Relaxed structures from a DFT study of interstitial V in VSi2 (P6222)

They can include metastable forms and reference structures, such as a clean host or a free molecule. Learned potentials proposed many of the starting structures, and made any amorphous part.

A periodic cell (Si108V55), relaxed in r2SCAN:
163
Lattice="0 0 12.6521 13.5893 0 0 -6.7947 11.7687 0" pbc="T T T"
Si 5.657 0.624 1.025
V 7.942 1.961 1.037
Si 5.725 3.274 1.033
Si 10.208 3.283 1.044
Si -1.19 4.572 1.033
Si 7.916 4.563 1.044
V 10.183 5.885 1.037
Si -1.122 7.222 1.025
Si -3.419 8.474 1.036
Si 1.083 8.514 1.027
V -1.13 9.807 1.026
Si -3.342 11.1 1.027
Si 1.159 11.14 1.036
Si 1.1 0.601 1.06
Si 10.167 0.644 1.052
V 3.437 1.96 1.065
V 12.453 1.96 1.061
Si 1.094 3.27 1.077
Si 3.442 4.577 1.077
V 1.098 5.886 1.066
V 5.671 5.886 1.061
Si 3.435 7.245 1.06
Si 7.958 7.201 1.052
Si 5.646 8.489 1.057
V 3.404 9.819 1.051
V 7.925 9.796 1.052
Si 5.684 11.126 1.057
Si 4.643 1.238 3.148
Si -0.11 6.609 3.147
V 6.803 0.003 3.156
V 11.321 0.002 3.168
Si -0.112 1.237 3.177
Si 9.062 1.304 3.162
Si 2.262 1.844 3.159
Si 6.84 2.646 3.157
Si 11.284 2.647 3.167
V -0.132 3.923 3.162
V 2.269 3.924 3.162
V 4.669 3.923 3.162
V 9.062 3.923 3.162
Si -2.305 5.2 3.157
Si 6.841 5.2 3.167
Si 2.266 6.003 3.164
Si 9.062 6.542 3.162
Si 4.645 6.609 3.176
V -2.268 7.844 3.156
V 6.804 7.844 3.168
V 2.268 8.139 3.162
Si -4.527 9.034 3.162
Si -0.018 9.175 3.151
Si 4.554 9.175 3.173
Si -2.241 10.44 3.151
Si 6.777 10.44 3.173
Si 2.268 10.582 3.162
V -4.526 11.476 3.162
Si 3.442 3.27 5.247
Si 1.094 4.577 5.247
Si 3.435 0.602 5.264
Si 7.957 0.645 5.271
Si 12.467 0.624 5.3
V 1.098 1.96 5.259
V 5.671 1.961 5.263
V 10.183 1.961 5.287
Si -1.19 3.275 5.291
Si 7.916 3.284 5.28
Si 5.725 4.572 5.291
Si 10.209 4.563 5.28
V -1.136 5.886 5.263
V 3.438 5.887 5.259
V 7.942 5.885 5.287
Si -3.422 7.202 5.272
Si 1.1 7.245 5.264
Si 5.658 7.223 5.299
Si -1.11 8.489 5.267
Si 3.453 8.515 5.298
Si 7.954 8.475 5.288
V -3.39 9.796 5.273
V 1.131 9.819 5.273
V 5.665 9.808 5.299
Si -5.712 11.1 5.298
Si -1.149 11.126 5.267
Si 3.376 11.14 5.289
Si 1.11 0.64 7.387
Si 5.634 0.639 7.374
Si 10.168 0.642 7.39
V -1.127 1.96 7.387
V 3.392 1.96 7.358
V 7.93 1.963 7.385
Si 1.165 3.288 7.363
Si 5.69 3.279 7.382
Si 10.221 3.286 7.388
Si -1.156 4.567 7.382
Si 3.369 4.558 7.363
Si 7.903 4.561 7.388
V -3.395 5.884 7.385
V 1.143 5.887 7.358
V 5.662 5.887 7.387
Si -1.099 7.208 7.374
Si 3.425 7.207 7.387
Si 7.956 7.205 7.39
Si -3.419 8.481 7.38
Si 1.116 8.492 7.382
Si 5.64 8.488 7.401
V -5.662 9.804 7.391
V -1.13 9.808 7.375
V 3.402 9.811 7.392
Si -3.375 11.124 7.382
Si 1.159 11.135 7.381
Si 5.69 11.127 7.401
V 6.795 0.005 9.481
V 11.328 0.005 9.495
Si 0.008 1.282 9.497
Si 4.526 1.282 9.48
Si 9.062 1.281 9.488
Si 2.267 2.65 9.488
Si 6.794 2.646 9.486
Si 11.33 2.646 9.49
V 0.009 3.923 9.488
V 4.526 3.923 9.488
V 9.062 3.923 9.488
Si -2.259 5.2 9.486
Si 2.267 5.196 9.488
Si 6.794 5.2 9.49
Si 0.008 6.564 9.479
Si 4.527 6.564 9.497
Si 9.062 6.565 9.488
V -2.261 7.841 9.481
V 2.267 7.848 9.488
V 6.796 7.841 9.495
Si -4.527 9.118 9.488
Si 0.004 9.123 9.479
Si 4.531 9.123 9.497
Si -2.264 10.492 9.479
Si 2.267 10.497 9.488
Si 6.798 10.492 9.497
V -4.527 11.767 9.488
Si 3.425 0.64 11.59
Si 7.956 0.641 11.586
Si 12.49 0.638 11.602
V 1.143 1.959 11.618
V 5.662 1.959 11.59
V 10.194 1.962 11.591
Si -1.156 3.279 11.594
Si 3.37 3.288 11.614
Si 7.903 3.285 11.589
Si 1.165 4.558 11.614
Si 5.691 4.567 11.594
Si 10.221 4.561 11.589
V -1.127 5.887 11.589
V 3.392 5.887 11.618
V 7.93 5.884 11.591
Si -3.421 7.204 11.586
Si 1.11 7.206 11.59
Si 5.635 7.208 11.602
Si -1.105 8.488 11.575
Si 3.42 8.491 11.594
Si 7.954 8.481 11.596
V -3.393 9.804 11.585
V 1.133 9.81 11.585
V 5.665 9.807 11.601
Si -5.679 11.123 11.594
Si -1.155 11.127 11.575
Si 3.376 11.134 11.596

A periodic cell (Si108V55), relaxed in r2SCAN:
163
Lattice="0 0 12.6521 13.5893 0 0 -6.7947 11.7687 0" pbc="T T T"
Si 1.09 0.641 1.036
Si 5.654 0.616 1.014
Si 10.167 0.637 1.038
V 3.366 1.965 1.004
V 7.924 1.962 1.045
V 12.451 1.959 1.044
Si 5.701 3.304 1.033
Si 10.216 3.284 1.048
Si 3.361 4.566 1.047
Si 7.907 4.563 1.049
V 5.662 5.883 1.049
V 10.193 5.878 1.048
Si -1.092 7.191 1.045
Si -3.437 8.447 1.02
V -1.091 9.787 0.985
V 7.925 9.802 1.04
Si -3.393 11.149 0.981
Si 5.679 11.126 1.038
Si 1.155 3.281 1.061
Si -1.153 4.554 1.056
V 1.136 5.88 1.06
Si 3.424 7.206 1.055
Si 7.944 7.197 1.05
Si 1.118 8.474 1.055
Si 5.635 8.481 1.05
V 3.396 9.806 1.051
Si 1.161 11.13 1.055
Si -2.399 10.109 2.878
Si 4.604 1.615 2.971
Si -0.042 1.261 3.134
Si 9.074 1.284 3.128
Si 11.315 2.636 3.148
V 4.537 3.991 3.145
Si 6.775 10.478 3.135
V -4.525 11.717 3.119
V 4.519 11.758 3.144
V 6.773 0.012 3.173
Si 2.262 2.601 3.187
Si 6.845 2.688 3.167
V 0.004 3.903 3.18
V 9.06 3.925 3.159
Si -2.266 5.187 3.164
Si 2.264 5.193 3.169
Si 6.798 5.217 3.161
Si 9.055 6.538 3.161
Si 0.008 6.556 3.167
Si 4.527 6.573 3.163
V -2.266 7.774 3.16
V 2.267 7.84 3.165
V 6.787 7.833 3.161
Si -4.607 9.056 3.164
Si 0.014 9.115 3.162
Si 4.528 9.118 3.16
Si 2.272 10.489 3.156
Si -2.293 11.693 4.358
Si -5.732 11.08 5.247
Si 12.438 0.636 5.257
Si 8.072 0.693 5.252
V 5.697 1.936 5.28
V 10.192 1.968 5.266
V 0.92 2.081 5.28
Si -1.24 3.338 5.272
Si 3.413 3.349 5.299
Si 7.909 3.299 5.287
Si 1.14 4.607 5.289
Si 5.701 4.565 5.274
Si 10.194 4.579 5.274
V -1.141 5.896 5.277
V 3.395 5.883 5.277
V 7.923 5.882 5.277
Si -3.433 7.203 5.281
Si 1.111 7.205 5.28
Si 5.639 7.202 5.274
Si -1.107 8.482 5.28
Si 3.441 8.474 5.275
Si 7.94 8.471 5.29
V -3.42 9.778 5.265
V 1.219 9.76 5.28
V 5.667 9.81 5.271
Si 3.401 11.114 5.268
V 2.859 0.98 5.38
Si -0.637 11.093 5.593
Si -3.383 11.166 7.339
Si 10.192 0.647 7.377
Si 1.15 0.653 7.38
Si 5.607 0.679 7.447
V -1.111 1.973 7.366
V 7.939 1.965 7.389
Si 1.149 3.338 7.418
Si 5.697 3.301 7.387
Si 10.222 3.292 7.379
Si -1.158 4.581 7.394
Si 3.377 4.591 7.408
Si 7.908 4.567 7.39
V -3.398 5.886 7.387
V 1.138 5.903 7.399
V 5.671 5.888 7.383
Si -1.103 7.202 7.388
Si 3.431 7.211 7.388
Si 7.956 7.204 7.386
Si -3.427 8.494 7.387
Si 1.117 8.471 7.402
Si 5.64 8.486 7.381
V -1.122 9.771 7.448
V 3.407 9.81 7.384
V 7.92 9.8 7.393
Si 1.216 11.133 7.425
Si 5.71 11.137 7.376
V 3.418 2.021 7.468
V 2.264 0.002 9.501
Si 0.004 1.28 9.485
Si 4.528 1.283 9.53
Si 9.07 1.274 9.489
Si 6.802 2.646 9.494
Si 11.33 2.643 9.487
Si 2.246 2.655 9.518
V -0.008 3.933 9.502
V 4.532 3.924 9.497
V 9.063 3.919 9.488
Si -2.268 5.201 9.492
Si 2.261 5.211 9.507
Si 6.797 5.199 9.489
Si 0 6.57 9.499
Si 4.536 6.568 9.492
Si 9.058 6.569 9.487
V 2.274 7.841 9.501
V 6.797 7.847 9.488
V -2.264 7.851 9.485
Si -4.534 9.124 9.492
Si 0.018 9.12 9.512
Si 4.537 9.121 9.491
Si -2.284 10.503 9.48
Si 2.285 10.477 9.51
Si 6.797 10.492 9.49
V 0.012 11.764 9.496
V 4.538 11.766 9.486
Si 3.422 0.644 11.576
Si 7.96 0.638 11.594
Si 12.486 0.64 11.588
V 1.13 1.963 11.6
V 5.668 1.965 11.598
V 10.193 1.961 11.594
Si -1.162 3.282 11.598
Si 3.374 3.298 11.594
Si 7.904 3.285 11.594
Si 1.155 4.56 11.607
Si 5.69 4.571 11.59
Si 10.219 4.556 11.595
V -1.131 5.874 11.597
V 3.399 5.889 11.601
V 7.93 5.883 11.593
Si -3.419 7.188 11.582
Si 1.113 7.2 11.602
Si 5.641 7.206 11.596
Si -1.104 8.46 11.581
Si 3.431 8.483 11.601
Si 7.956 8.477 11.593
V -3.391 9.796 11.588
V 1.137 9.803 11.605
V 5.666 9.805 11.593
Si -5.688 11.127 11.588
Si -1.158 11.121 11.567
Si 3.378 11.129 11.597

A periodic cell (Si108V55), relaxed in r2SCAN:
163
Lattice="0 0 12.6521 13.5893 0 0 -6.7947 11.7687 0" pbc="T T T"
Si 1.836 0.276 0.502
Si 5.714 0.666 1.049
V 12.302 2.037 1.043
Si 1.13 3.293 1.036
Si 10.115 3.336 0.982
Si -1.204 4.588 1.042
Si 7.861 4.582 1.047
V 5.651 5.889 1.048
V 10.171 5.904 1.043
Si -1.092 7.209 1.05
Si -3.416 8.454 1.044
V -5.632 9.825 1.049
V -1.061 9.788 1.05
Si 5.694 11.179 1.033
Si 10.137 0.651 1.052
V 3.436 1.944 1.054
V 7.913 1.97 1.05
Si 5.678 3.288 1.051
Si 3.36 4.552 1.057
V 1.132 5.87 1.051
Si 3.428 7.205 1.054
Si 7.942 7.218 1.058
Si 1.134 8.474 1.052
Si 5.635 8.501 1.054
V 3.411 9.816 1.053
Si -3.082 11.005 1.134
Si 1.175 11.124 1.053
V 0.593 1.029 2.107
Si 11.07 2.834 3.082
V 11.323 0.037 3.167
Si 4.573 1.252 3.174
Si 9.028 1.271 3.171
Si 2.285 2.626 3.179
Si 6.787 2.661 3.166
V -0.037 3.949 3.161
V 4.515 3.916 3.165
V 9.006 3.976 3.166
Si 2.26 5.187 3.159
Si 6.77 5.22 3.163
Si -2.282 5.282 3.167
Si 0.007 6.562 3.164
Si 4.524 6.572 3.161
Si 9.044 6.581 3.162
V -2.253 7.839 3.165
V 2.273 7.84 3.167
V 6.793 7.864 3.163
Si -4.507 9.105 3.164
Si 0.036 9.1 3.168
Si 4.543 9.132 3.161
Si -2.17 10.429 3.233
Si 2.278 10.488 3.158
Si 6.832 10.523 3.183
V -4.388 11.673 3.172
V 0.026 11.761 3.173
Si -0.679 1.729 3.712
Si 3.45 0.642 5.283
Si 7.958 0.646 5.282
V 1.123 1.946 5.281
V 5.671 1.965 5.278
V 10.19 1.971 5.282
Si 3.372 3.283 5.277
Si 7.889 3.288 5.279
Si 1.162 4.56 5.276
Si 5.68 4.563 5.27
Si 10.185 4.584 5.274
V -1.138 5.885 5.28
V 3.393 5.879 5.266
V 7.915 5.891 5.269
Si -3.426 7.216 5.272
Si 1.113 7.203 5.277
Si 5.637 7.203 5.263
Si -1.096 8.483 5.276
Si 3.429 8.482 5.272
Si 7.952 8.486 5.27
V -3.389 9.806 5.279
V 1.143 9.805 5.274
V 5.667 9.807 5.271
Si -5.659 11.134 5.27
Si -1.125 11.134 5.295
Si 3.345 11.123 5.272
Si -1.212 3.375 5.376
Si 12.421 0.497 5.478
Si 1.092 0.634 7.378
Si 5.649 0.639 7.375
Si 10.157 0.641 7.392
V 3.388 1.962 7.367
V 7.929 1.966 7.382
V 12.441 1.967 7.419
Si 1.147 3.286 7.386
Si 5.687 3.29 7.378
Si 10.213 3.295 7.386
Si -1.15 4.601 7.431
Si 3.364 4.558 7.38
Si 7.896 4.569 7.38
V -3.397 5.893 7.383
V 1.132 5.883 7.383
V 5.656 5.884 7.377
Si -1.102 7.216 7.382
Si 3.415 7.199 7.378
Si 7.952 7.21 7.375
Si -3.418 8.483 7.379
Si 1.11 8.483 7.382
Si 5.625 8.46 7.374
V -1.122 9.807 7.383
V 3.389 9.8 7.385
V 7.927 9.802 7.367
Si -3.365 11.127 7.375
Si 1.162 11.128 7.386
Si 5.656 11.06 7.444
Si 4.557 1.306 9.437
Si 6.747 10.43 9.423
V -4.519 11.759 9.449
V 6.799 0.005 9.485
V 11.316 -0.001 9.5
Si 0 1.264 9.489
Si 9.053 1.283 9.489
Si 2.269 2.638 9.481
Si 6.797 2.655 9.486
Si 11.316 2.651 9.493
V 0.002 3.916 9.5
V 4.526 3.923 9.484
V 9.051 3.933 9.485
Si -2.274 5.213 9.493
Si 2.262 5.194 9.488
Si 6.788 5.204 9.486
Si 0.003 6.572 9.49
Si 4.524 6.558 9.489
Si 9.053 6.571 9.482
V 2.265 7.841 9.491
V 6.79 7.836 9.483
V -2.265 7.851 9.485
Si -4.526 9.119 9.476
Si 0.006 9.124 9.488
Si 4.511 9.102 9.493
Si -2.256 10.493 9.482
Si 2.265 10.493 9.493
Si -5.783 11.006 11.389
Si 3.526 0.639 11.491
Si 7.96 0.642 11.595
Si 12.47 0.667 11.598
V 1.121 1.946 11.587
V 5.663 1.958 11.588
V 10.184 1.969 11.589
Si -1.172 3.31 11.585
Si 3.365 3.287 11.592
Si 7.892 3.294 11.592
Si 1.154 4.563 11.591
Si 5.679 4.566 11.591
Si 10.202 4.594 11.572
V -1.137 5.895 11.589
V 3.392 5.88 11.601
V 7.917 5.893 11.593
Si -3.422 7.216 11.586
Si 1.109 7.202 11.598
Si 5.629 7.212 11.596
Si -1.1 8.478 11.588
Si 3.417 8.484 11.604
Si 7.957 8.459 11.595
V -3.391 9.811 11.586
V 1.141 9.801 11.598
V 5.657 9.813 11.597
Si -1.125 11.113 11.593
Si 3.37 11.131 11.598

A periodic cell (Si108V55), relaxed in r2SCAN:
163
Lattice="0 0 12.6521 13.5893 0 0 -6.7947 11.7687 0" pbc="T T T"
V -1.134 1.962 1.048
V 3.403 1.96 1.047
Si 5.696 3.28 1.048
Si 3.379 4.558 1.039
V 1.135 5.887 1.045
V 5.664 5.872 1.049
Si 3.421 7.198 1.044
Si 1.102 8.48 1.046
V 3.397 9.801 1.042
Si 1.155 11.127 1.05
Si 1.111 0.642 1.071
Si 5.637 0.638 1.058
Si 10.163 0.636 1.052
V 7.93 1.958 1.052
Si 1.16 3.296 1.053
Si 10.218 3.283 1.053
Si -1.156 4.568 1.056
Si 7.904 4.554 1.052
V -3.396 5.88 1.054
Si -1.107 7.204 1.051
Si 7.953 7.186 1.064
Si -3.422 8.475 1.053
Si 5.638 8.458 1.065
V -1.133 9.803 1.053
V 7.925 9.793 1.059
Si -3.368 11.124 1.058
Si 5.692 11.119 1.079
V 2.269 0 3.146
Si 0.005 1.281 3.117
Si 2.288 2.653 3.129
V 0.002 3.922 3.149
V 4.542 3.93 3.144
Si 2.273 5.209 3.14
Si 4.534 6.567 3.147
V 2.259 7.839 3.146
Si 4.516 9.118 3.135
Si 2.248 10.474 3.137
Si 4.529 1.278 3.161
Si 9.053 1.271 3.157
Si 6.793 2.641 3.16
Si 11.321 2.643 3.152
V 9.06 3.917 3.159
Si -2.264 5.197 3.157
Si 6.801 5.199 3.155
Si -0.002 6.566 3.155
Si 9.065 6.567 3.159
V -2.263 7.845 3.158
V 6.798 7.849 3.162
Si -4.522 9.121 3.155
Si -0.004 9.119 3.156
Si -2.264 10.49 3.156
Si 6.817 10.501 3.167
V -0.004 11.764 3.16
V 4.521 11.762 3.151
Si 12.516 0.677 5.199
V 1.116 2.019 5.179
Si 3.385 3.336 5.229
Si 1.157 4.589 5.238
V 3.396 5.901 5.248
Si 3.416 8.469 5.245
V 5.655 9.769 5.199
Si 3.317 11.132 5.222
Si 7.931 0.645 5.269
Si 3.383 0.651 5.266
V 5.644 1.971 5.281
V 10.184 1.963 5.257
Si -1.164 3.299 5.26
Si 7.9 3.29 5.267
Si 5.691 4.579 5.253
Si 10.215 4.566 5.256
V -1.138 5.886 5.264
V 7.931 5.884 5.259
Si -3.422 7.203 5.261
Si 1.102 7.209 5.259
Si 5.636 7.2 5.259
Si -1.107 8.484 5.266
Si 7.96 8.492 5.259
V -3.387 9.798 5.253
V 1.126 9.808 5.263
Si -1.176 11.135 5.27
Si -5.673 11.165 5.307
Si 5.17 11.092 7.053
V 1.675 0.978 7.267
Si 1.12 3.347 7.348
Si 5.685 0.634 7.389
Si 10.05 0.691 7.395
V 12.425 1.935 7.366
V 7.93 1.966 7.38
V 3.614 2.08 7.367
Si 5.774 3.336 7.374
Si 10.214 3.297 7.359
Si -1.168 4.563 7.372
Si 3.393 4.605 7.358
Si 7.929 4.577 7.373
V -3.39 5.88 7.37
V 1.139 5.881 7.369
V 5.674 5.894 7.369
Si -1.106 7.2 7.372
Si 3.423 7.203 7.367
Si 7.966 7.201 7.365
Si -3.407 8.469 7.357
Si 1.093 8.472 7.371
Si 5.641 8.48 7.367
V -5.637 9.776 7.382
V -1.134 9.808 7.375
V 3.314 9.758 7.367
Si -3.323 11.077 7.4
Si 1.132 11.112 7.378
Si 6.827 11.692 8.287
V 11.35 0.01 9.474
Si 4.575 1.259 9.513
Si 9.049 1.282 9.519
Si 2.271 2.599 9.459
Si 6.808 2.634 9.498
Si 11.277 2.686 9.479
V 4.529 3.9 9.466
V 9.062 3.923 9.488
V -0.004 3.99 9.501
Si -2.265 5.215 9.486
Si 2.269 5.191 9.478
Si 6.8 5.185 9.482
Si 9.067 6.536 9.485
Si 0.006 6.572 9.484
Si 4.525 6.554 9.479
V -2.254 7.831 9.486
V 2.266 7.838 9.482
V 6.8 7.772 9.486
Si -4.449 9.054 9.483
Si 0.005 9.117 9.487
Si 4.52 9.113 9.485
Si -2.242 10.476 9.512
Si 2.262 10.487 9.491
V -4.531 11.715 9.527
V 0.015 11.756 9.502
Si -0.071 1.613 9.676
Si 6.932 10.108 9.768
Si 3.443 0.638 11.61
Si 7.956 0.634 11.609
Si 12.469 0.614 11.633
V 1.167 1.962 11.642
V 5.672 1.957 11.602
V 10.199 1.96 11.602
Si -1.167 3.301 11.614
Si 3.378 3.279 11.585
Si 7.906 3.281 11.598
Si 1.173 4.564 11.599
Si 5.687 4.552 11.59
Si 10.216 4.561 11.598
V -1.129 5.881 11.597
V 3.398 5.877 11.586
V 7.93 5.875 11.598
Si -3.41 7.194 11.596
Si 1.11 7.204 11.591
Si 5.625 7.189 11.602
Si 7.97 8.445 11.626
Si -1.101 8.479 11.596
Si 3.415 8.471 11.591
V -3.392 9.799 11.607
V 1.137 9.804 11.596
Si -1.146 11.124 11.609
Si 3.372 11.127 11.591
V 5.625 9.784 11.662
Si -5.662 11.146 11.665

A periodic cell (Si108V55), relaxed in r2SCAN:
163
Lattice="0 0 12.6521 13.5893 0 0 -6.7947 11.7687 0" pbc="T T T"
Si 6.083 0.679 0.763
Si -3.802 11.101 0.776
V 3.374 1.944 1.006
V 7.99 1.996 1.047
V 12.426 1.968 1.04
Si 1.119 3.302 0.995
Si 5.683 3.288 1.046
Si 10.215 3.295 1.049
Si -1.176 4.572 1.023
V 1.129 5.9 1.034
V 10.186 5.887 1.05
Si -1.101 7.21 1.045
Si 3.435 7.206 1.049
Si -3.423 8.485 1.05
Si 1.129 8.471 1.024
V -1.103 9.828 1.048
V 7.867 9.778 1.048
Si 1.038 0.747 1.079
Si 10.192 0.65 1.051
Si 3.346 4.538 1.069
Si 7.9 4.571 1.051
V 5.663 5.885 1.053
Si 7.95 7.203 1.053
Si 5.636 8.479 1.054
V 3.415 9.807 1.052
Si 1.263 11.082 1.062
Si 5.674 11.129 1.053
Si 4.54 0.04 2.138
V -0.038 3.93 3.13
Si 0.091 9.062 3.147
V 2.261 0.046 3.173
V 11.33 0.004 3.167
Si -0.029 1.297 3.201
Si 9.064 1.274 3.165
Si 6.79 2.636 3.166
Si 11.308 2.643 3.164
V 2.075 2.714 3.196
V 9.057 3.929 3.166
V 4.544 4.021 3.18
Si -2.278 5.193 3.161
Si 6.804 5.207 3.167
Si 2.272 5.261 3.155
Si 0.002 6.548 3.156
Si 4.543 6.589 3.166
Si 9.055 6.569 3.164
V -2.262 7.779 3.166
V 2.276 7.83 3.161
V 6.8 7.85 3.168
Si -4.535 9.135 3.17
Si 4.538 9.127 3.164
Si 2.292 10.484 3.184
Si 6.789 10.506 3.167
V 0.016 11.725 3.164
Si -2.084 10.087 3.446
Si 4.246 1.74 3.472
Si 1.158 4.533 5.248
Si 3.376 0.617 5.349
Si 7.968 0.634 5.27
Si 12.469 0.636 5.29
V 1.114 1.951 5.337
V 5.707 1.963 5.326
V 10.185 1.961 5.274
Si -1.177 3.279 5.284
Si 3.379 3.297 5.308
Si 7.909 3.288 5.269
Si 5.707 4.574 5.291
Si 10.216 4.56 5.275
V -1.121 5.874 5.272
V 3.399 5.896 5.281
V 7.932 5.885 5.273
Si -3.43 7.195 5.282
Si 1.117 7.197 5.27
Si 5.643 7.21 5.276
Si -1.084 8.448 5.302
Si 3.429 8.486 5.274
Si 7.95 8.479 5.276
V -3.424 9.792 5.339
V 1.139 9.803 5.279
V 5.664 9.809 5.273
Si -5.706 11.132 5.285
Si 3.377 11.128 5.279
Si -1.122 11.162 5.332
Si 1.099 0.634 7.407
Si 5.639 0.643 7.406
Si 10.169 0.637 7.379
V -1.133 1.961 7.389
V 3.394 1.965 7.397
V 7.927 1.961 7.373
Si 1.159 3.296 7.397
Si 5.69 3.298 7.393
Si 10.221 3.281 7.378
Si -1.16 4.558 7.381
Si 3.372 4.572 7.39
Si 7.904 4.564 7.38
V 1.137 5.882 7.373
V 5.662 5.889 7.385
V 10.19 5.876 7.383
Si -1.109 7.187 7.392
Si 3.426 7.211 7.383
Si 7.95 7.202 7.383
Si -3.424 8.461 7.397
Si 1.109 8.477 7.379
Si 5.636 8.485 7.381
V -1.132 9.795 7.383
V 3.399 9.806 7.381
V 7.927 9.802 7.382
Si -3.374 11.12 7.412
Si 1.166 11.124 7.383
Si 5.686 11.126 7.387
V 6.804 0.002 9.481
Si -0.008 1.277 9.487
Si 4.536 1.284 9.46
Si 9.071 1.288 9.47
Si 11.322 2.648 9.484
Si 2.263 2.655 9.485
Si 6.814 2.657 9.471
V -0.001 3.925 9.488
V 4.533 3.929 9.49
V 9.065 3.928 9.482
Si -2.264 5.199 9.487
Si 2.266 5.209 9.485
Si 6.797 5.205 9.488
Si 0.005 6.565 9.482
Si 4.529 6.57 9.491
Si 9.059 6.564 9.488
V -2.263 7.843 9.491
V 2.267 7.848 9.486
V 6.79 7.842 9.486
Si -4.545 9.112 9.477
Si 0.006 9.118 9.481
Si 4.529 9.122 9.487
Si -2.268 10.482 9.461
Si 2.271 10.493 9.484
Si 6.787 10.481 9.481
V -4.535 11.762 9.489
V 4.528 11.767 9.487
Si 3.437 0.684 11.525
V 5.658 1.998 11.531
V -3.392 9.777 11.54
Si -1.172 11.087 11.531
Si 7.995 0.638 11.56
Si 12.471 0.647 11.592
V 1.124 1.965 11.568
V 10.193 1.963 11.589
Si -1.166 3.288 11.583
Si 3.361 3.304 11.585
Si 7.904 3.301 11.584
Si 1.156 4.572 11.584
Si 5.689 4.574 11.596
Si 10.215 4.568 11.591
V -1.132 5.891 11.588
V 3.396 5.885 11.6
V 7.927 5.887 11.598
Si -3.425 7.202 11.595
Si 1.109 7.208 11.582
Si 5.636 7.206 11.595
Si -1.099 8.479 11.595
Si 3.426 8.482 11.595
Si 7.948 8.474 11.588
V 1.138 9.807 11.582
V 5.661 9.808 11.594
Si -5.729 11.141 11.575
Si 3.384 11.122 11.594

A periodic cell (Si108V55), relaxed in r2SCAN:
163
Lattice="0 0 12.6521 13.5893 0 0 -6.7947 11.7687 0" pbc="T T T"
Si 5.645 0.648 1.036
Si 10.155 0.651 1.036
V 3.415 1.976 1.029
V 7.927 1.968 1.039
V 12.403 1.986 0.954
Si 1.132 3.265 1.042
Si 5.693 3.294 1.042
Si 10.198 3.307 1.014
Si -1.192 4.609 1.004
Si 3.362 4.559 1.046
Si 7.902 4.569 1.035
V -3.408 5.901 1.024
V 5.663 5.889 1.038
Si -1.116 7.228 1.028
Si 3.411 7.201 1.045
Si 7.968 7.203 1.02
Si 5.612 8.449 0.997
Si -3.413 8.492 1.035
Si 1.105 8.497 1.043
V -5.628 9.792 0.974
V -1.126 9.821 1.035
V 3.396 9.811 1.033
Si 1.158 11.139 1.032
Si -3.37 11.15 1.035
Si 5.676 11.188 0.975
Si 1.089 0.679 1.083
V 1.12 5.884 1.056
Si 6.573 10.033 2.829
V -0.005 1.948 3.042
V 6.806 0.014 3.146
Si 4.556 1.294 3.133
Si 9.059 1.28 3.148
Si 6.805 2.652 3.148
Si 11.255 2.654 3.123
V 9.07 3.937 3.145
V 0.01 4.179 3.142
Si 6.803 5.192 3.147
Si -2.287 5.251 3.133
Si 9.067 6.575 3.142
V 6.8 7.759 3.142
V -2.263 7.871 3.145
Si -4.52 9.135 3.143
Si 0.005 9.165 3.148
Si -2.249 10.509 3.141
Si 2.256 10.504 3.135
V 4.542 11.738 3.142
V 2.309 0.017 3.157
Si 2.338 2.67 3.175
V 4.533 3.932 3.151
Si 2.298 5.25 3.165
Si 4.536 6.546 3.154
Si 0.002 6.678 3.15
V 2.267 7.861 3.156
Si 4.431 9.059 3.17
Si -6.708 11.767 4.064
Si -1.11 3.276 5.235
V -1.109 5.883 5.242
V 5.671 9.844 5.249
Si 3.528 0.684 5.258
Si 7.945 0.656 5.261
V 1.183 1.943 5.303
V 5.685 1.973 5.261
V 10.137 2.002 5.277
Si 3.4 3.307 5.287
Si 7.906 3.301 5.26
Si 1.201 4.602 5.288
Si 5.701 4.572 5.263
Si 10.233 4.571 5.253
V 3.42 5.901 5.278
V 7.939 5.891 5.257
Si -3.409 7.206 5.255
Si 1.127 7.223 5.274
Si 5.643 7.212 5.266
Si -1.086 8.491 5.258
Si 3.419 8.487 5.295
Si 7.962 8.481 5.26
V -3.326 9.785 5.262
V 1.138 9.82 5.263
Si -1.122 11.131 5.261
Si 3.317 11.12 5.255
Si 12.161 0.756 5.452
Si -5.282 11.068 5.544
Si 10.151 0.65 7.389
Si 1.11 0.679 7.441
Si 5.658 0.654 7.372
V -1.111 2.002 7.418
V 3.412 1.972 7.383
V 7.936 1.973 7.373
Si 1.173 3.311 7.386
Si 5.7 3.296 7.372
Si 10.228 3.308 7.375
Si -1.146 4.575 7.361
Si 3.387 4.579 7.384
Si 7.91 4.573 7.367
V -3.387 5.891 7.362
V 1.146 5.9 7.378
V 5.672 5.897 7.371
Si -1.094 7.211 7.366
Si 3.433 7.217 7.385
Si 7.965 7.203 7.367
Si -3.408 8.476 7.378
Si 1.116 8.498 7.374
Si 5.643 8.494 7.367
V -1.119 9.815 7.374
V 3.407 9.823 7.377
V 7.933 9.773 7.438
Si -3.324 11.135 7.402
Si 1.163 11.138 7.373
Si 5.707 11.115 7.408
V 2.28 0.001 9.486
V 6.803 0.009 9.482
V 11.327 0.009 9.476
Si 0.004 1.294 9.499
Si 4.543 1.284 9.481
Si 9.059 1.293 9.484
Si 2.276 2.656 9.486
Si 6.801 2.653 9.478
Si 11.32 2.662 9.481
V 0.008 3.938 9.475
V 4.538 3.93 9.481
V 9.063 3.936 9.473
Si -2.253 5.215 9.467
Si 2.27 5.211 9.486
Si 6.8 5.205 9.473
Si 0.012 6.583 9.476
Si 4.535 6.574 9.478
Si 9.071 6.572 9.472
V -2.248 7.851 9.477
V 2.273 7.857 9.48
V 6.804 7.852 9.47
Si -4.502 9.121 9.493
Si 0.012 9.132 9.48
Si 4.535 9.129 9.48
Si -2.242 10.49 9.492
Si 2.271 10.501 9.481
Si 6.81 10.499 9.507
Si 12.487 0.655 11.545
Si 7.961 0.648 11.585
Si 3.434 0.654 11.583
V 1.139 1.975 11.573
V 5.668 1.972 11.586
V 10.198 1.973 11.577
Si -1.149 3.318 11.557
Si 3.377 3.295 11.584
Si 7.907 3.291 11.583
Si 1.162 4.572 11.589
Si 5.694 4.567 11.584
Si 10.219 4.583 11.568
V -1.128 5.909 11.572
V 3.404 5.888 11.588
V 7.935 5.886 11.574
Si -3.416 7.22 11.575
Si 1.114 7.213 11.588
Si 5.647 7.194 11.565
Si -1.097 8.499 11.583
Si 3.43 8.486 11.585
Si 7.955 8.48 11.563
V -3.394 9.822 11.59
V 1.142 9.814 11.586
V 5.668 9.806 11.578
Si -1.15 11.144 11.587
Si 3.376 11.136 11.58
Si -5.681 11.164 11.595
